Relaxed structures from a DFT study of these cases:
- a regular Si-Si bond with added Cl near the interface of SiO2 on Si(001) (model 2)
- a regular Si-Si bond near the interface of SiO2 on Si(001) (model 2)

They can include metastable forms and reference structures, such as a clean host or a free molecule. Learned potentials proposed many of the starting structures, and made any amorphous part.

A periodic cell (ClH6O84Si167, charge +1), relaxed in r2SCAN:
258
Lattice="12.1738 0 0 0 12.1738 0 0.0833 -0.0539 29.9199" pbc="T T T"
H 12.113 8.173 0.051
Si 9.059 6.95 0.206
Si 7.038 10.751 0.532
O 7.84 7.937 0.646
Si 4.096 5.236 0.65
Si 0.924 0.417 0.823
O 8.585 5.581 0.929
O 3.831 6.784 1.039
H 3.516 1.228 1.094
Si 10.058 3.011 1.088
Si 11.153 7.754 1.085
O 2.031 11.422 1.129
Si 4.901 1.756 1.201
Si 0.02 4.097 1.209
Si 10.903 11.649 1.258
Si 7.303 8.841 1.924
O 2.967 9.09 1.869
Si 6.136 0.051 2.196
Si 8.719 4.586 2.222
Si 1.12 2.336 2.3
Si 4.724 3.751 2.357
Si 3.519 7.639 2.394
Si 2.499 10.557 2.435
Si 9.906 1.151 2.476
Si 12.038 6.063 2.455
Si 10.977 9.653 2.454
Si 6.723 4.263 3.524
Si 5.569 7.987 3.483
Si 7.912 0.657 3.622
Si 9.015 9.18 3.606
Si 4.34 11.487 3.594
Si 2.947 2.998 3.671
Si 1.779 6.666 3.691
Si 10.257 5.45 3.812
Si 0.622 10.214 3.811
Si 11.63 1.808 3.869
Si 6.108 6.116 4.882
Si 3.661 1.151 4.958
Si 7.289 2.468 4.98
Si 2.373 4.828 5.039
Si 9.615 7.34 5.029
Si 4.916 9.698 4.992
Si 8.467 10.984 4.997
Si 1.198 8.418 5.149
Si 0.031 12.095 5.111
Si 10.949 3.647 5.151
Si 5.468 1.813 6.336
Si 4.27 5.465 6.296
Si 1.877 0.549 6.398
Si 9.089 3.022 6.417
Si 7.833 6.694 6.392
Si 11.475 7.876 6.413
Si 3.08 9.077 6.379
Si 6.679 10.342 6.381
Si 10.312 11.529 6.377
Si 0.597 4.257 6.473
Si 6.069 -0.012 7.718
Si 9.719 1.174 7.744
Si 4.857 3.64 7.702
Si 3.653 7.258 7.726
Si 2.457 10.899 7.747
Si 1.227 2.379 7.752
Si 8.472 4.861 7.752
Si 12.114 6.077 7.797
Si 7.252 8.521 7.755
Si 10.904 9.719 7.753
Si 7.9 0.551 9.082
Si 11.564 1.758 9.103
Si 3.041 3.011 9.098
Si 6.661 4.229 9.113
Si 10.293 5.445 9.138
Si 1.801 6.703 9.097
Si 5.434 7.902 9.115
Si 9.084 9.114 9.109
Si 0.583 10.327 9.077
Si 4.263 11.542 9.095
Si 7.263 2.349 10.428
Si 10.92 3.579 10.444
Si 2.407 4.856 10.423
Si 3.628 1.161 10.467
Si 6.057 6.082 10.459
Si 9.694 7.305 10.465
Si 1.18 8.535 10.463
Si 4.84 9.736 10.48
Si 8.511 10.934 10.49
Si 12.171 12.111 10.5
Si 5.46 1.726 11.812
Si 9.092 2.907 11.775
Si 0.58 4.229 11.768
Si 4.224 5.46 11.791
Si 7.88 6.708 11.822
Si 11.51 7.935 11.822
Si 2.98 9.189 11.824
Si 6.676 10.344 11.83
Si 1.827 0.536 11.875
Si 10.348 11.502 11.881
Si 8.439 4.768 13.018
Si 1.225 2.423 13.127
Si 4.855 3.585 13.086
Si 12.079 6.063 13.084
Si 3.581 7.332 13.08
Si 9.716 1.141 13.235
Si 7.3 8.561 13.211
Si 10.948 9.697 13.318
Si 6.024 12.097 13.257
Si 2.409 10.916 13.364
Si 6.663 4.192 14.428
Si 10.228 5.362 14.365
Si 1.741 6.692 14.377
Si 5.391 7.957 14.43
Si 11.6 1.846 14.495
Si 3.085 2.968 14.461
Si 7.861 0.51 14.594
Si 9.09 9.216 14.718
Si 0.548 10.349 14.784
Si 4.27 11.468 14.758
Si 2.55 4.916 15.621
Si 6.083 6.109 15.633
Si 9.055 7.016 15.555
Si 7.397 2.452 15.815
Si 10.987 3.684 15.846
Si 12.146 0.162 16.04
Si 3.686 1.25 15.97
Si 1.229 8.358 15.977
Si 4.897 9.538 16.128
O 7.589 6.63 16.176
Si 8.478 11.017 16.202
Si 0.759 4.403 17.003
Si 4.147 5.97 17.015
Si 5.601 1.977 17.187
Si 9.334 2.639 17.18
Si 10.101 0.33 17.268
Si 3.264 8.202 17.309
Si 1.843 0.797 17.37
Cl 9.989 6.432 17.452
Si 12.079 7.236 17.578
Si 6.79 9.928 17.581
O 0.561 5.81 17.918
O 5.371 3.317 18.083
O 6.116 0.832 18.211
H 2.211 11.782 18.182
Si 1.552 2.863 18.536
O 9.094 3.381 18.645
Si 4.304 4.364 18.703
O 11.662 8.038 18.89
O 2.976 8.488 18.904
O 10.234 10.181 19.036
Si 6.053 11.612 19.017
O 2.962 3.517 19.063
Si 10.589 11.72 19.41
O 6.434 7.108 19.526
Si 7.395 8.437 19.459
O 4.553 11.456 19.612
O 8.99 8.033 19.653
Si 10.446 8.75 19.715
O 0.524 2.874 19.784
O 12.141 11.845 19.897
O 4.923 4.976 20.061
Si 8.923 3.18 20.252
O 7.095 11.671 20.258
O 7.939 1.934 20.517
Si 3.005 8.352 20.529
Si 5.474 6.38 20.643
H 7.035 9.238 20.646
O 9.668 -0.038 20.677
O 2.393 0.111 20.848
O 10.355 2.826 20.903
Si 8.154 0.421 21.047
O 8.296 4.477 20.993
O 4.193 7.328 20.964
Si 3.706 11.332 20.983
O 1.541 7.923 21.062
Si 0.822 0.016 21.246
Si 11.934 2.777 21.2
O 11.115 8.897 21.163
O 3.295 9.79 21.174
O 0.241 1.388 21.872
O 6.363 5.987 21.941
O 11.699 6.516 21.868
Si 0.128 8.013 21.856
O 0.115 3.969 22.2
O 4.618 11.734 22.242
Si 7.388 4.779 22.322
O 0.72 11.029 22.337
H 7.961 0.301 22.492
O 6.627 3.409 22.745
Si 12.018 5.361 22.947
O 0.267 8.699 23.32
O 8.286 5.225 23.593
Si 0.113 10.289 23.629
O 1.181 5.819 23.705
Si 4.647 0.03 23.786
O 4.999 1.597 23.756
O 10.755 10.786 23.797
O 10.845 5.317 24.034
Si 6.152 2.654 24.102
O 3.192 11.95 24.443
Si 9.46 4.792 24.631
O 5.758 11.419 24.637
O 9.592 3.178 24.73
O 7.369 1.857 24.825
O 8.246 10.646 24.77
O 5.626 6.367 24.944
O 6.353 8.891 24.942
O 0.983 10.632 24.95
O 3.264 5.216 24.988
Si 9.762 11.11 25.035
O 5.538 3.764 25.086
O 9.698 0.549 25.249
Si 1.681 5.409 25.174
Si 8.867 1.925 25.448
Si 6.767 10.397 25.352
Si 4.766 5.108 25.493
Si 2.438 11.044 25.542
O 0.99 3.981 25.568
Si 6.07 7.612 25.871
O 3.329 9.741 25.896
O 9.226 5.454 26.088
O 1.315 6.613 26.198
O 10.345 10.185 26.223
O 2.938 2.524 26.532
Si 1.387 2.927 26.742
O 7.4 7.25 26.715
O 0.479 1.559 26.8
O 4.876 7.922 26.914
O 2.231 11.813 26.946
O 8.783 2.249 27.025
O 6.705 10.534 26.983
O 4.744 5.175 27.109
H 3.623 2.62 27.202
Si 8.289 6.027 27.277
Si 3.753 9.007 27.287
O 12.049 8.504 27.49
Si 1.12 7.431 27.586
Si 11.166 9.88 27.569
Si 0.931 0.254 27.683
O 7.314 4.819 27.764
O 12.056 11.21 27.847
O 2.453 8.298 27.93
O 5.444 2.92 28.07
O 1.116 3.71 28.115
Si 5.778 4.514 28.146
O 5.526 0.297 28.249
O 4.444 10.055 28.324
Si 5.857 10.87 28.353
O 9.291 0.154 28.483
Si 8.884 1.723 28.533
O 9.163 6.593 28.522
O 0.939 6.288 28.737
O 10.036 9.794 28.755
Si 5.874 1.677 29.03
O 1.255 0.785 29.182
O 7.466 1.822 29.299
Si 1.31 4.785 29.283
O 9.888 2.646 29.398
O 5.49 5.123 29.608
Si 9.405 11.096 29.571
O 2.882 4.688 29.731

A periodic cell (ClH6O84Si167, charge +1), relaxed in r2SCAN:
258
Lattice="12.1738 0 0 0 12.1738 0 0.0833 -0.0539 29.9199" pbc="T T T"
H 12.123 8.18 0.043
Si 9.069 6.965 0.212
Si 7.027 10.755 0.529
Si 4.103 5.256 0.651
O 7.85 7.946 0.662
Si 0.941 0.409 0.787
O 8.601 5.589 0.925
O 3.855 6.806 1.045
H 3.535 1.24 1.097
Si 10.06 3.014 1.073
Si 11.167 7.765 1.084
O 2.049 11.429 1.132
Si 4.92 1.77 1.199
Si 0.02 4.108 1.208
Si 10.912 11.65 1.234
Si 7.312 8.856 1.934
O 2.984 9.108 1.878
Si 6.149 0.064 2.198
Si 8.732 4.595 2.219
Si 1.134 2.34 2.271
Si 4.737 3.767 2.352
Si 3.537 7.656 2.401
Si 2.514 10.573 2.444
Si 9.922 1.155 2.462
Si 12.052 6.076 2.455
Si 10.994 9.668 2.451
Si 6.735 4.282 3.52
Si 5.584 8.009 3.493
Si 7.93 0.672 3.619
Si 9.032 9.201 3.607
Si 4.354 11.508 3.599
Si 2.954 3.013 3.656
Si 1.794 6.685 3.692
Si 10.27 5.466 3.809
Si 0.633 10.235 3.814
Si 11.648 1.821 3.851
Si 6.127 6.136 4.881
Si 3.675 1.175 4.956
Si 7.306 2.488 4.974
Si 2.391 4.845 5.032
Si 9.634 7.36 5.029
Si 4.934 9.723 4.999
Si 8.488 11.005 5.003
Si 10.972 3.663 5.139
Si 0.045 12.119 5.112
Si 1.216 8.441 5.151
Si 5.483 1.84 6.332
Si 4.288 5.489 6.291
Si 1.891 0.579 6.397
Si 9.11 3.046 6.407
Si 7.852 6.716 6.39
Si 11.496 7.899 6.416
Si 3.095 9.108 6.383
Si 6.699 10.371 6.388
Si 10.331 11.556 6.386
Si 0.615 4.282 6.467
Si 6.088 0.023 7.721
Si 9.733 1.208 7.745
Si 4.881 3.67 7.7
Si 8.498 4.885 7.748
Si 3.668 7.283 7.72
Si 1.249 2.412 7.753
Si 12.138 6.1 7.8
Si 7.271 8.544 7.753
Si 10.933 9.744 7.76
Si 2.479 10.936 7.751
Si 7.912 0.6 9.092
Si 11.581 1.794 9.097
Si 3.065 3.052 9.098
Si 6.687 4.26 9.11
Si 10.315 5.475 9.138
Si 1.826 6.727 9.104
Si 5.445 7.933 9.106
Si 9.104 9.141 9.103
Si 0.619 10.353 9.088
Si 4.282 11.588 9.104
Si 10.939 3.61 10.446
Si 2.435 4.885 10.442
Si 6.074 6.114 10.444
Si 3.666 1.223 10.478
Si 7.285 2.399 10.457
Si 9.717 7.337 10.465
Si 1.222 8.557 10.478
Si 4.855 9.771 10.47
Si 8.525 10.967 10.472
Si 12.199 12.153 10.488
Si 9.121 2.963 11.802
Si 0.595 4.253 11.774
Si 4.264 5.486 11.806
Si 7.879 6.762 11.802
Si 11.539 7.971 11.82
Si 6.684 10.394 11.808
Si 10.369 11.531 11.847
Si 1.857 0.59 11.859
Si 5.477 1.807 11.862
Si 3.03 9.204 11.852
Si 8.437 4.845 13.017
Si 1.24 2.453 13.145
Si 12.111 6.095 13.08
Si 3.68 7.346 13.118
Si 9.741 1.146 13.218
Si 4.879 3.662 13.184
Si 7.325 8.628 13.181
Si 6.045 12.141 13.247
Si 10.983 9.751 13.299
Si 2.437 10.976 13.331
Si 10.203 5.491 14.345
Si 1.788 6.731 14.347
Si 11.619 1.816 14.5
Si 3.06 3.027 14.53
Si 6.73 4.274 14.509
Si 5.503 7.985 14.491
Si 7.891 0.524 14.578
Si 9.106 9.235 14.657
Si 0.594 10.408 14.744
Si 4.279 11.521 14.732
Si 10.829 3.696 15.669
Si 2.563 5.012 15.701
Si 9.327 7.149 15.745
Si 7.426 2.447 15.813
Si 6.331 6.218 15.774
Si 1.227 8.396 15.896
Si 3.685 1.268 15.995
Si 12.176 0.16 16.111
Si 4.867 9.599 16.105
Si 8.488 11.018 16.172
O 7.846 6.691 16.394
Si 0.563 4.383 16.754
Si 11.361 7.68 16.909
Si 4.235 6.056 17.031
Si 5.616 1.994 17.172
Si 9.348 2.634 17.185
Si 10.101 0.281 17.329
Si 3.237 8.245 17.297
Si 1.943 0.607 17.461
Si 6.742 9.992 17.551
O 0.633 3.2 17.838
O 5.452 3.393 17.996
O 11.162 8.728 18.119
H 2.352 11.48 18.05
Cl 12.09 5.976 18.228
O 6.034 0.879 18.267
O 9.147 3.475 18.6
Si 4.353 4.382 18.65
Si 1.722 2.522 18.842
O 3.022 3.486 18.886
O 3.014 8.519 18.901
Si 6.037 11.645 19.052
O 8.902 7.843 19.231
Si 7.33 8.36 19.269
O 6.34 7.059 19.411
Si 10.229 8.754 19.447
O 9.727 10.262 19.558
O 4.539 11.414 19.644
Si 10.426 11.725 19.551
O 12.027 11.724 19.891
O 4.909 4.914 20.068
Si 9.059 3.244 20.212
O 1.021 2.679 20.278
O 7.092 11.775 20.28
O 7.978 2.071 20.462
Si 3.023 8.296 20.514
H 7.154 9.129 20.523
Si 5.479 6.331 20.604
O 10.559 2.847 20.691
O 11.154 8.399 20.689
O 9.66 0.211 20.817
O 2.305 -0.008 20.85
O 4.209 7.278 20.959
O 1.569 7.778 20.987
Si 3.664 11.267 20.998
Si 8.1 0.581 21.076
O 8.491 4.5 21.071
O 3.287 9.717 21.214
Si 0.73 12.014 21.245
Si 12.006 2.599 21.372
O 11.805 6.191 21.744
Si 0.092 7.738 21.652
O 6.436 5.957 21.858
O 0.065 1.119 21.989
O 0.658 10.756 22.216
O 4.575 11.73 22.234
Si 7.453 4.765 22.313
H 7.817 0.513 22.509
O 12.192 3.689 22.524
O 6.666 3.393 22.711
Si 12.019 5.211 23.006
O 12.188 8.482 23.1
Si 12.21 10.056 23.52
O 8.258 5.225 23.642
O 1.185 5.735 23.713
Si 4.61 0.017 23.781
O 5 1.581 23.752
O 10.727 10.667 23.76
Si 6.171 2.638 24.069
O 10.821 5.381 24.055
O 3.138 11.897 24.395
O 5.715 11.403 24.638
O 9.613 3.177 24.706
Si 9.458 4.794 24.652
O 7.389 1.847 24.801
O 1.001 10.351 24.793
O 8.219 10.66 24.751
O 5.61 6.375 24.92
O 6.351 8.885 24.949
O 5.56 3.76 25.046
O 3.271 5.171 25.001
Si 9.753 11.078 24.994
O 9.728 0.527 25.171
Si 1.692 5.378 25.193
Si 6.747 10.399 25.348
Si 8.898 1.904 25.408
Si 2.386 10.919 25.441
Si 4.786 5.097 25.472
O 0.999 3.963 25.62
O 3.348 9.684 25.848
Si 6.068 7.601 25.87
O 9.24 5.424 26.123
O 1.323 6.614 26.177
O 10.32 10.167 26.202
O 2.916 2.404 26.593
O 7.399 7.219 26.701
O 0.45 1.539 26.802
Si 1.385 2.887 26.778
O 2.103 11.696 26.824
O 4.886 7.906 26.931
O 8.825 2.214 26.989
O 6.699 10.543 26.979
O 4.774 5.166 27.087
H 3.637 2.666 27.176
Si 8.295 6.016 27.293
Si 3.751 8.992 27.267
O 12.029 8.493 27.473
Si 0.897 0.206 27.645
Si 1.11 7.428 27.567
Si 11.127 9.858 27.558
O 7.331 4.803 27.789
O 2.439 8.299 27.91
O 11.988 11.2 27.853
O 5.431 2.924 28.066
Si 5.787 4.513 28.148
O 5.508 0.299 28.247
O 1.133 3.672 28.153
O 4.424 10.063 28.293
Si 5.84 10.873 28.344
O 9.285 0.141 28.475
Si 8.894 1.714 28.509
O 9.162 6.611 28.527
O 0.926 6.275 28.709
O 9.996 9.769 28.743
Si 5.873 1.679 29.02
O 1.296 0.718 29.134
O 7.468 1.828 29.255
Si 1.309 4.787 29.286
O 9.89 2.639 29.384
O 5.488 5.137 29.599
Si 9.393 11.084 29.564
O 2.882 4.721 29.736

A periodic cell (ClH6O84Si167, net moment 1 μB), relaxed in r2SCAN:
258
Lattice="12.1738 0 0 0 12.1738 0 0.0833 -0.0539 29.9199" pbc="T T T"
H 12.119 8.189 0.05
Si 9.064 6.959 0.193
Si 7.023 10.757 0.533
Si 4.101 5.252 0.654
O 7.845 7.94 0.651
Si 0.928 0.416 0.809
O 8.601 5.581 0.909
O 3.841 6.8 1.045
H 3.521 1.239 1.096
Si 10.057 3.018 1.089
Si 11.156 7.764 1.082
O 2.034 11.428 1.135
Si 4.906 1.768 1.206
Si 0.019 4.107 1.218
Si 10.901 11.653 1.248
Si 7.307 8.847 1.928
O 2.972 9.104 1.876
Si 6.137 0.06 2.204
Si 8.724 4.601 2.218
Si 1.123 2.34 2.293
Si 4.726 3.764 2.36
Si 3.526 7.653 2.403
Si 2.501 10.569 2.447
Si 9.909 1.156 2.475
Si 12.043 6.078 2.458
Si 10.981 9.664 2.455
Si 6.728 4.279 3.523
Si 5.575 8.002 3.493
Si 7.917 0.668 3.629
Si 9.019 9.195 3.611
Si 4.342 11.501 3.605
Si 2.947 3.01 3.671
Si 1.783 6.682 3.697
Si 10.259 5.468 3.812
Si 0.622 10.229 3.819
Si 11.634 1.819 3.868
Si 6.114 6.129 4.887
Si 3.663 1.167 4.967
Si 7.293 2.484 4.982
Si 2.376 4.842 5.041
Si 9.623 7.356 5.038
Si 4.924 9.715 5.004
Si 8.475 10.998 5.01
Si 10.955 3.662 5.15
Si 0.032 12.112 5.121
Si 1.206 8.436 5.159
Si 5.471 1.833 6.342
Si 4.274 5.48 6.3
Si 1.878 0.568 6.408
Si 9.094 3.04 6.419
Si 7.839 6.706 6.396
Si 11.486 7.893 6.425
Si 3.088 9.097 6.392
Si 6.687 10.36 6.397
Si 10.319 11.546 6.396
Si 0.602 4.275 6.476
Si 6.076 0.012 7.73
Si 4.861 3.659 7.71
Si 3.659 7.272 7.734
Si 9.721 1.2 7.756
Si 1.234 2.403 7.762
Si 8.48 4.876 7.761
Si 12.125 6.093 7.81
Si 7.26 8.53 7.761
Si 10.921 9.734 7.772
Si 2.465 10.923 7.762
Si 7.901 0.586 9.101
Si 11.57 1.784 9.112
Si 3.047 3.038 9.114
Si 6.663 4.253 9.121
Si 10.303 5.46 9.147
Si 1.815 6.717 9.115
Si 5.44 7.917 9.122
Si 9.093 9.119 9.113
Si 0.606 10.336 9.106
Si 4.268 11.576 9.112
Si 3.643 1.202 10.494
Si 7.262 2.39 10.457
Si 10.932 3.602 10.463
Si 2.42 4.876 10.453
Si 6.063 6.101 10.474
Si 9.708 7.315 10.479
Si 1.203 8.538 10.499
Si 4.838 9.757 10.476
Si 8.51 10.944 10.475
Si 12.186 12.14 10.502
Si 9.098 2.953 11.795
Si 0.59 4.252 11.797
Si 4.237 5.489 11.827
Si 7.885 6.733 11.83
Si 11.527 7.926 11.848
Si 6.667 10.373 11.811
Si 10.356 11.495 11.848
Si 1.838 0.568 11.889
Si 5.458 1.8 11.867
Si 3.016 9.191 11.863
Si 8.472 4.82 13.058
Si 12.107 6.067 13.145
Si 9.703 1.125 13.184
Si 1.242 2.451 13.157
Si 4.868 3.662 13.186
Si 3.635 7.344 13.152
Si 7.306 8.606 13.185
Si 6.015 12.123 13.242
Si 10.962 9.711 13.304
Si 2.402 10.937 13.364
Si 11.582 1.793 14.443
Si 10.236 5.414 14.439
Si 1.758 6.756 14.434
Si 6.724 4.276 14.508
Si 5.483 7.96 14.489
Si 7.865 0.498 14.564
Si 3.062 3.048 14.55
Si 9.089 9.186 14.652
Si 4.257 11.511 14.742
Si 0.567 10.302 14.781
Si 10.874 3.572 15.749
Si 2.609 5.036 15.726
Si 7.408 2.431 15.786
Si 6.332 6.212 15.797
Si 9.335 7.139 15.781
Si 12.114 0.113 15.979
Si 3.683 1.28 15.99
Si 1.104 8.328 16.082
Si 4.828 9.571 16.095
Si 8.463 10.975 16.144
O 7.839 6.682 16.409
O 11.763 5.584 17.135
Si 4.287 6.052 17.057
Si 11.33 7.184 17.093
Si 10.081 0.263 17.23
Si 5.628 2 17.192
Si 9.321 2.566 17.177
Si 1.782 0.794 17.298
Si 3.221 8.238 17.339
Si 0.994 4.767 17.398
Si 6.703 9.961 17.524
O 5.512 3.395 18.034
H 2.151 11.822 18.169
O 6.115 0.885 18.264
Si 1.551 2.812 18.517
O 9.063 3.315 18.634
Si 4.335 4.333 18.652
O 11.105 7.553 18.658
O 3.094 3.284 18.845
O 3.094 8.638 18.935
O 10.328 10.028 18.877
Si 6.027 11.628 19
Cl 1.605 5.879 19.115
Si 10.603 11.566 19.322
Si 7.139 8.432 19.39
O 6.266 7.04 19.455
O 8.721 8.101 19.649
Si 10.264 8.574 19.566
O 4.53 11.479 19.608
O 12.139 11.762 19.84
O 0.701 2.769 19.89
O 4.813 4.891 20.096
Si 8.953 3.115 20.24
O 7.073 11.621 20.242
Si 3.021 8.391 20.543
O 8.031 1.837 20.565
Si 5.375 6.312 20.627
H 6.653 9.197 20.56
O 9.667 11.933 20.599
O 10.425 2.814 20.825
O 2.36 0.049 20.861
Si 8.196 0.297 21.022
O 8.301 4.393 20.998
O 4.113 7.269 21
O 1.514 8.064 21.035
O 11.032 8.707 20.972
Si 3.716 11.334 20.994
Si 11.977 2.699 21.222
Si 0.782 12.102 21.209
O 3.4 9.78 21.264
Si 0.066 7.954 21.748
O 11.789 6.404 21.779
O 0.171 1.268 21.883
O 6.337 5.932 21.885
O 4.629 11.826 22.227
O 0.125 3.858 22.278
Si 7.36 4.732 22.288
O 0.66 10.912 22.271
H 8.035 0.147 22.47
O 6.586 3.372 22.736
Si 12.031 5.303 22.924
O 0.082 8.619 23.236
O 8.24 5.196 23.574
Si 12.217 10.206 23.572
O 1.168 5.782 23.717
Si 4.611 0.045 23.789
O 4.942 1.616 23.848
O 10.715 10.779 23.781
O 10.81 5.326 23.968
Si 6.132 2.653 24.117
O 3.144 11.903 24.395
Si 9.44 4.795 24.594
O 5.717 11.426 24.643
O 9.585 3.182 24.721
O 7.36 1.856 24.827
O 8.215 10.667 24.778
O 5.584 6.397 24.939
O 6.329 8.907 24.948
O 0.96 10.513 24.878
O 3.25 5.181 25.01
Si 9.739 11.112 25.027
O 5.565 3.794 25.098
O 9.692 0.551 25.246
Si 1.667 5.393 25.187
Si 8.862 1.93 25.441
Si 6.736 10.415 25.355
Si 4.761 5.121 25.496
Si 2.391 10.984 25.484
O 0.974 3.974 25.603
Si 6.051 7.627 25.875
O 3.311 9.711 25.875
O 9.215 5.467 26.055
O 1.309 6.613 26.197
O 10.322 10.18 26.211
O 2.912 2.46 26.577
O 7.389 7.252 26.699
O 0.451 1.554 26.809
Si 1.372 2.912 26.768
O 4.875 7.937 26.941
O 2.164 11.767 26.878
O 8.787 2.257 27.02
O 6.681 10.548 26.987
O 4.744 5.192 27.113
H 3.621 2.678 27.191
Si 8.289 6.035 27.256
Si 3.734 9.014 27.284
O 12.027 8.5 27.484
Si 1.105 7.433 27.583
Si 11.138 9.874 27.561
Si 0.91 0.233 27.664
O 7.317 4.828 27.756
O 12.019 11.206 27.846
O 2.434 8.304 27.929
O 5.437 2.938 28.071
O 1.116 3.698 28.141
Si 5.781 4.53 28.147
O 5.51 0.313 28.253
O 4.41 10.083 28.312
Si 5.831 10.885 28.355
O 9.279 0.16 28.481
Si 8.881 1.732 28.529
O 9.159 6.606 28.504
O 0.925 6.286 28.732
O 10.007 9.792 28.747
Si 5.867 1.693 29.031
O 1.273 0.75 29.16
O 7.461 1.837 29.288
Si 1.307 4.791 29.294
O 9.886 2.651 29.398
O 5.494 5.139 29.608
Si 9.39 11.099 29.568
O 2.884 4.713 29.73
